Relaxed point defects in AlTaO4 (C2/m)

Each is one defect in a periodic cell, named by the atoms that it adds and removes. Nearby atoms may have rearranged, and its site needn't be the most stable one. Unless it was free, the lattice is the bulk crystal's, which may come from another functional.

Zr in place of one Ta atom (Al16O64Ta15Zr, atomic moments summing to 0.8 μB), loosely relaxed in r2SCAN:
96
Lattice="1.9632 7.5566 -6.1511 1.9632 -7.5566 -6.1511 -10.1684 0 -6.1535" pbc="T T T"
Al -4.42 -0.003 -16.482
O -6.261 -0.003 -16.27
O -4.263 -0.003 -14.559
Al -3.939 -1.884 -14.275
Al -3.939 1.878 -14.275
O -5.862 -1.935 -14.06
Zr -6.408 -0.003 -14.082
O 0.155 -0.003 -14.143
O -5.864 1.931 -14.062
Ta -6.401 -3.799 -13.937
Ta -6.402 3.794 -13.937
O -3.769 -1.865 -12.466
O 2.231 -0.002 -12.481
O -3.771 1.86 -12.466
O -6.561 -3.812 -12.136
O -0.493 -1.908 -12.148
O -0.493 1.901 -12.148
O -6.561 3.806 -12.135
O -6.535 -0.02 -12.012
Ta -3.944 -5.667 -10.657
Ta -3.938 -1.89 -10.667
Ta 2.083 -0.003 -10.675
Ta -3.94 1.883 -10.668
Ta -3.944 5.659 -10.657
O -4.449 -3.773 -10.486
O 1.603 -1.898 -10.495
O 1.603 1.893 -10.495
O -4.449 3.766 -10.485
O -4.425 -0.004 -10.433
Al -6.401 -3.792 -10.329
Al -0.339 -1.889 -10.34
Al -0.34 1.885 -10.34
Al -6.401 3.785 -10.328
Al -6.38 -0.004 -10.21
O -6.029 -5.665 -10.101
O -2.149 -5.667 -10.061
O 0.038 -3.784 -10.102
O -6.04 -1.884 -10.133
O -2.153 -1.906 -10.056
O -0.014 -0.002 -10.145
O -6.041 1.877 -10.133
O -2.154 1.9 -10.057
O 0.038 3.779 -10.102
O -6.029 5.659 -10.1
O -2.149 5.663 -10.061
O -8.224 -3.789 -10.049
O -8.222 0.001 -10.029
O -8.224 3.784 -10.048
O 1.897 -0.001 -8.495
O -4.085 -5.656 -8.41
O -0.217 -5.669 -8.356
O -6.268 -3.761 -8.368
O 1.974 -3.778 -8.396
O -4.093 -1.898 -8.404
O -0.227 -1.89 -8.361
O -4.093 1.891 -8.405
O -0.228 1.886 -8.362
O -6.268 3.755 -8.367
O 1.973 3.773 -8.396
O -4.085 5.65 -8.41
O -0.217 5.664 -8.356
O -6.259 -0.003 -8.319
Al 0.152 -3.777 -8.129
Al -5.901 -1.903 -8.104
Al 0.132 -0.002 -8.145
Al -5.902 1.897 -8.105
Al 0.152 3.772 -8.129
O -1.796 -3.78 -7.984
O -7.847 -1.879 -7.984
O -1.808 -0.003 -7.984
O -7.847 1.874 -7.983
O -1.796 3.774 -7.984
Ta -2.296 -5.667 -7.798
Ta -2.299 -1.894 -7.793
Ta -8.375 -0.003 -7.787
Ta -2.299 1.89 -7.793
Ta -2.295 5.663 -7.797
O 0.301 -3.769 -6.317
O -5.754 -1.904 -6.308
O 0.318 -0.001 -6.32
O -5.753 1.898 -6.308
O 0.302 3.764 -6.317
O -2.437 -1.891 -5.989
O -8.495 -0.003 -5.986
O -2.438 1.886 -5.99
Ta 0.153 -3.78 -4.513
Ta 0.16 -0.002 -4.514
Ta 0.153 3.775 -4.513
O -0.34 -1.888 -4.32
O -6.391 -0.003 -4.339
O -0.34 1.884 -4.319
Al -2.292 -1.893 -4.178
Al -2.292 1.888 -4.178
O -1.919 -0.002 -3.956
O 0.003 -0.004 -2.234
Al -1.817 -0.003 -1.979

Zr in place of one Ta atom (Al32O128Ta31Zr, charge -1), relaxed in r2SCAN:
192
Lattice="12.1316 7.5566 0.0024 -12.1316 7.5566 -0.0024 8.2052 0 12.3046" pbc="T T T"
O 1.666 3.784 0.169
O 7.709 5.65 0.161
O -4.407 5.672 0.167
O -10.436 7.557 0.166
O 1.659 7.557 0.171
O -4.407 9.442 0.167
O 7.708 9.465 0.161
O 1.667 11.33 0.169
Ta -1.804 3.779 1.644
Ta -7.872 5.667 1.637
Ta 4.26 5.669 1.641
Ta -1.807 7.557 1.645
Ta -7.872 9.447 1.638
Ta 4.26 9.445 1.64
Ta -1.804 11.335 1.644
Ta 10.324 7.557 1.669
O 3.768 3.784 1.826
O -2.311 5.672 1.833
O 9.809 5.655 1.813
O -8.354 7.557 1.818
O 3.764 7.557 1.831
O -2.311 9.442 1.832
O 9.808 9.46 1.812
O 3.768 11.33 1.826
Al 1.813 3.783 1.984
Al -4.258 5.668 1.98
Al 7.869 5.669 1.97
Al -10.321 7.557 1.993
Al 1.811 7.557 1.979
Al -4.258 9.446 1.98
Al 7.869 9.445 1.97
Al 1.813 11.33 1.984
O 2.191 1.9 2.188
O -3.897 3.783 2.202
O -0.01 3.797 2.239
O -6.078 5.669 2.248
O 2.183 5.674 2.197
O 6.049 5.656 2.248
O -3.893 7.557 2.206
O -0.012 7.557 2.245
O 8.186 7.557 2.172
O 12.123 7.559 2.187
O -6.078 9.445 2.248
O 2.184 9.44 2.197
O 6.049 9.458 2.247
O -3.897 11.331 2.202
O -0.01 11.313 2.237
O 2.191 13.214 2.187
O 10.105 7.558 3.818
O 4.121 1.904 3.905
O -1.95 3.778 3.901
O 1.954 3.8 3.947
O 4.122 5.675 3.907
O 7.977 5.662 3.948
O -1.948 7.557 3.911
O 1.939 7.557 3.948
O 14.121 7.557 3.917
O 4.122 9.438 3.907
O 7.976 9.452 3.947
O -1.95 11.335 3.901
O 1.954 11.313 3.946
O 4.121 13.21 3.906
O -4.139 5.669 3.954
O -4.139 9.444 3.954
Al 2.288 1.881 4.176
Al 8.364 3.778 4.175
Al 2.302 5.672 4.175
Al -3.77 7.557 4.18
Al 8.351 7.557 4.155
Al 2.302 9.442 4.175
Al 8.363 11.335 4.175
Al 2.287 13.233 4.173
O 0.39 1.958 4.325
O 6.408 3.776 4.329
O 0.36 5.682 4.318
O -5.723 7.557 4.324
O 6.398 7.557 4.323
O 0.36 9.432 4.319
O 6.407 11.338 4.329
O 0.389 13.155 4.311
Ta 5.908 1.89 4.515
Ta -0.149 3.782 4.518
Ta 5.912 5.666 4.515
Ta -0.151 7.557 4.515
Ta 5.912 9.447 4.515
Ta -0.149 11.332 4.517
Ta 5.908 13.224 4.515
Zr 11.948 7.556 4.559
O 2.466 1.882 5.994
O 8.505 3.779 5.99
O 2.453 5.679 5.989
O -3.626 7.557 5.993
O 8.492 7.557 5.985
O 2.453 9.434 5.989
O 8.504 11.333 5.99
O 2.459 13.229 5.992
O 5.768 1.888 6.322
O -0.304 3.809 6.327
O 5.767 5.667 6.321
O -0.298 7.557 6.322
O 5.766 9.448 6.321
O -0.299 11.314 6.327
O 5.767 13.226 6.322
O 11.798 7.545 6.425
Ta 2.296 1.885 7.793
Ta 8.364 3.779 7.795
Ta 2.298 5.668 7.792
Ta -3.77 7.557 7.797
Ta 8.361 7.557 7.789
Ta 2.298 9.446 7.792
Ta 8.363 11.335 7.795
Ta 2.295 13.229 7.792
O 7.864 1.89 7.989
O 1.801 3.784 7.983
O 7.864 5.667 7.988
O 1.798 7.557 7.989
O 13.957 7.557 8.026
O 7.863 9.448 7.988
O 1.802 11.33 7.985
O 7.864 13.224 7.988
Al 5.909 1.89 8.133
Al -0.152 3.78 8.129
Al 5.912 5.668 8.131
Al -0.154 7.557 8.131
Al 5.912 9.446 8.13
Al -0.151 11.335 8.13
Al 5.909 13.224 8.133
Al 11.967 7.555 8.158
O 4.09 1.899 8.403
O 6.282 3.78 8.358
O 10.155 3.78 8.403
O 0.216 5.67 8.362
O 4.09 5.67 8.399
O 12.354 5.659 8.382
O -5.851 7.557 8.36
O -1.977 7.557 8.396
O 6.279 7.557 8.357
O 10.134 7.559 8.442
O 0.215 9.444 8.361
O 4.09 9.444 8.4
O 12.353 9.454 8.377
O 6.281 11.334 8.358
O 10.154 11.333 8.403
O 4.089 13.216 8.401
O 6.03 1.892 10.103
O 8.221 3.78 10.063
O 12.093 3.774 10.11
O 2.155 5.668 10.062
O 6.028 5.669 10.103
O 14.286 5.657 10.073
O -3.912 7.556 10.064
O -0.036 7.557 10.105
O 8.208 7.557 10.075
O 12.093 7.557 10.115
O 2.154 9.445 10.063
O 6.028 9.445 10.103
O 14.286 9.457 10.072
O 8.22 11.334 10.063
O 12.093 11.339 10.109
O 6.03 13.222 10.103
Al 6.399 3.78 10.334
Al 0.332 5.669 10.33
Al 12.466 5.664 10.336
Al 6.392 7.557 10.333
Al 18.527 7.557 10.348
Al 0.332 9.445 10.331
Al 12.465 9.449 10.335
Al 6.398 11.334 10.334
O 4.447 3.783 10.473
O -1.621 5.666 10.474
O 10.512 5.668 10.483
O 4.443 7.557 10.473
O 16.569 7.557 10.471
O -1.622 9.446 10.474
O 10.511 9.446 10.483
O 4.447 11.331 10.473
Ta 10.013 3.78 10.671
Ta 3.946 5.667 10.668
Ta 16.076 5.666 10.666
Ta -2.118 7.556 10.669
Ta 10.002 7.557 10.67
Ta 3.946 9.446 10.668
Ta 16.076 9.448 10.666
Ta 10.013 11.334 10.67
O 6.546 3.793 12.141
O 0.483 5.663 12.137
O 12.611 5.669 12.141
O 6.535 7.556 12.143
O 18.643 7.556 12.146
O 0.482 9.45 12.137
O 12.611 9.444 12.141
O 6.545 11.321 12.14

Zr in place of one Ta atom (Al32O128Ta31Zr, charge +1), loosely relaxed in r2SCAN:
192
Lattice="12.1316 7.5566 0.0024 -12.1316 7.5566 -0.0024 8.2052 0 12.3046" pbc="T T T"
O 1.63 3.784 0.188
O 7.69 5.646 0.156
O -4.394 5.674 0.171
O -10.476 7.567 0.176
O 1.628 7.55 0.192
O -4.393 9.441 0.166
O 7.697 9.469 0.164
O 1.645 11.333 0.184
Ta -1.824 3.771 1.647
Ta -1.804 7.556 1.634
Ta 10.244 7.559 1.612
Ta -7.861 9.448 1.647
Ta -1.814 11.335 1.638
Ta -7.872 5.665 1.651
Ta 4.234 5.656 1.66
Ta 4.236 9.448 1.667
O -2.296 5.664 1.842
O 9.794 5.663 1.794
O 3.739 7.549 1.836
O -8.365 7.561 1.818
O -2.3 9.445 1.835
O 9.78 9.447 1.822
O 3.742 11.338 1.848
O 3.732 3.769 1.853
Al 1.783 3.754 2.002
Al 7.837 5.65 1.963
Al -4.259 5.672 1.981
Al -10.303 7.565 1.978
Al 1.797 7.553 2.004
Al -4.253 9.442 1.976
Al 7.834 9.457 1.97
Al 1.794 11.339 1.996
O 8.17 7.554 2.144
O 2.161 1.885 2.247
O -3.898 3.784 2.204
O -6.08 5.668 2.247
O 2.15 5.654 2.23
O -3.882 7.555 2.206
O 12.087 7.615 2.215
O -6.07 9.446 2.238
O 2.161 9.443 2.217
O -3.895 11.328 2.2
O 2.16 13.229 2.223
O -0.04 3.69 2.31
O 6.024 5.643 2.251
O -0.021 7.562 2.264
O 6.027 9.462 2.259
O -0.027 11.365 2.274
O 10.059 7.498 3.805
O 4.151 1.89 3.895
O -1.973 3.786 3.929
O 4.099 5.647 3.92
O 7.957 5.665 3.933
O -1.956 7.562 3.917
O 14.094 7.557 3.926
O 4.104 9.444 3.92
O 7.963 9.441 3.94
O -1.961 11.35 3.912
O 4.124 13.22 3.907
O 1.876 3.751 3.982
O -4.143 5.665 3.954
O 1.923 7.558 3.967
O -4.136 9.446 3.954
O 1.925 11.324 3.964
Al 8.297 7.55 4.141
Al 2.375 1.86 4.217
Al 8.352 3.784 4.179
Al 2.292 5.668 4.191
Al -3.772 7.553 4.183
Al 2.295 9.446 4.19
Al 8.338 11.331 4.186
Al 2.317 13.214 4.196
O 6.408 3.775 4.331
O 0.337 5.705 4.306
Zr 11.919 7.446 4.303
O -5.716 7.554 4.324
O 6.373 7.552 4.314
O 0.349 9.438 4.323
O 6.4 11.335 4.331
Ta 5.933 1.886 4.526
Ta -0.199 3.892 4.549
Ta 5.893 5.658 4.522
Ta -0.172 7.583 4.528
Ta 5.895 9.447 4.525
Ta -0.177 11.295 4.54
O 0.381 13.149 4.495
Ta 5.912 13.224 4.523
O 0.367 1.915 4.618
O 11.986 8.774 5.843
O 2.566 1.909 6.006
O 8.503 3.786 5.991
O 2.416 5.661 5.999
O 8.487 7.549 5.963
O -3.624 7.558 5.993
O 2.429 9.453 6.001
O 8.495 11.331 5.995
O 2.493 13.224 6.002
O 5.769 1.888 6.327
O -0.331 3.899 6.347
O 5.764 5.666 6.326
O -0.307 7.559 6.333
O 5.763 9.444 6.327
O -0.341 11.275 6.343
O 5.76 13.226 6.325
Ta 2.295 1.905 7.791
Ta 8.357 3.78 7.795
Ta 2.292 5.674 7.806
Ta -3.768 7.559 7.797
Ta 8.391 7.561 7.768
Ta 2.293 9.45 7.805
Ta 8.359 11.337 7.799
Ta 2.29 13.224 7.796
O 13.819 7.567 7.877
O 7.863 1.891 7.992
O 1.774 3.774 7.983
O 7.878 5.677 7.985
O 1.797 7.562 7.991
O 7.876 9.441 7.983
O 1.776 11.352 7.983
O 7.861 13.227 7.991
Al 5.909 1.893 8.133
Al 5.916 5.674 8.133
Al -0.159 7.563 8.146
Al 5.915 9.442 8.133
Al -0.174 11.327 8.144
Al 5.909 13.225 8.131
Al -0.168 3.803 8.161
O 12.316 5.699 8.349
O 10.236 7.568 8.277
O 4.078 1.878 8.406
O 6.28 3.784 8.359
O 10.144 3.785 8.421
O 0.214 5.68 8.384
O 4.087 5.67 8.399
O -5.857 7.558 8.355
O -1.979 7.563 8.41
O 6.3 7.558 8.351
Al 12.034 7.59 8.381
O 0.213 9.447 8.374
O 4.087 9.449 8.399
O 12.331 9.45 8.423
O 6.28 11.333 8.357
O 10.149 11.336 8.422
O 4.078 13.243 8.396
O 14.271 5.692 10.046
O 8.25 7.56 10.037
O 6.02 1.893 10.102
O 8.212 3.784 10.072
O 12.089 3.784 10.108
O 2.155 5.669 10.069
O 6.034 5.671 10.104
O -3.919 7.56 10.065
O -0.043 7.565 10.12
O 6.033 9.445 10.101
O 14.281 9.432 10.061
O 2.153 9.454 10.066
O 8.213 11.337 10.069
O 12.089 11.353 10.129
O 6.017 13.224 10.101
O 12.108 7.559 10.207
Al 6.392 3.782 10.335
Al 6.412 7.558 10.324
Al 18.52 7.558 10.317
Al 0.33 9.449 10.342
Al 6.392 11.335 10.33
Al 12.462 5.638 10.368
Al 0.33 5.683 10.35
Al 12.47 9.493 10.384
O 4.444 3.783 10.474
O -1.63 5.674 10.493
O 10.509 5.678 10.486
O 4.454 7.558 10.471
O 16.565 7.557 10.48
O 10.51 9.445 10.498
O -1.627 9.456 10.489
O 4.439 11.335 10.467
Ta 9.994 3.78 10.687
Ta 3.95 5.674 10.671
Ta 16.07 5.666 10.662
Ta -2.131 7.564 10.675
Ta 10.004 7.562 10.716
Ta 3.949 9.444 10.667
Ta 16.076 9.45 10.67
Ta 9.998 11.346 10.686
O 6.568 7.553 12.136
O 18.64 7.562 12.121
O 0.478 9.466 12.147
O 6.541 11.326 12.14
O 6.544 3.777 12.151
O 12.603 5.635 12.161
O 0.479 5.665 12.153
O 12.611 9.47 12.17
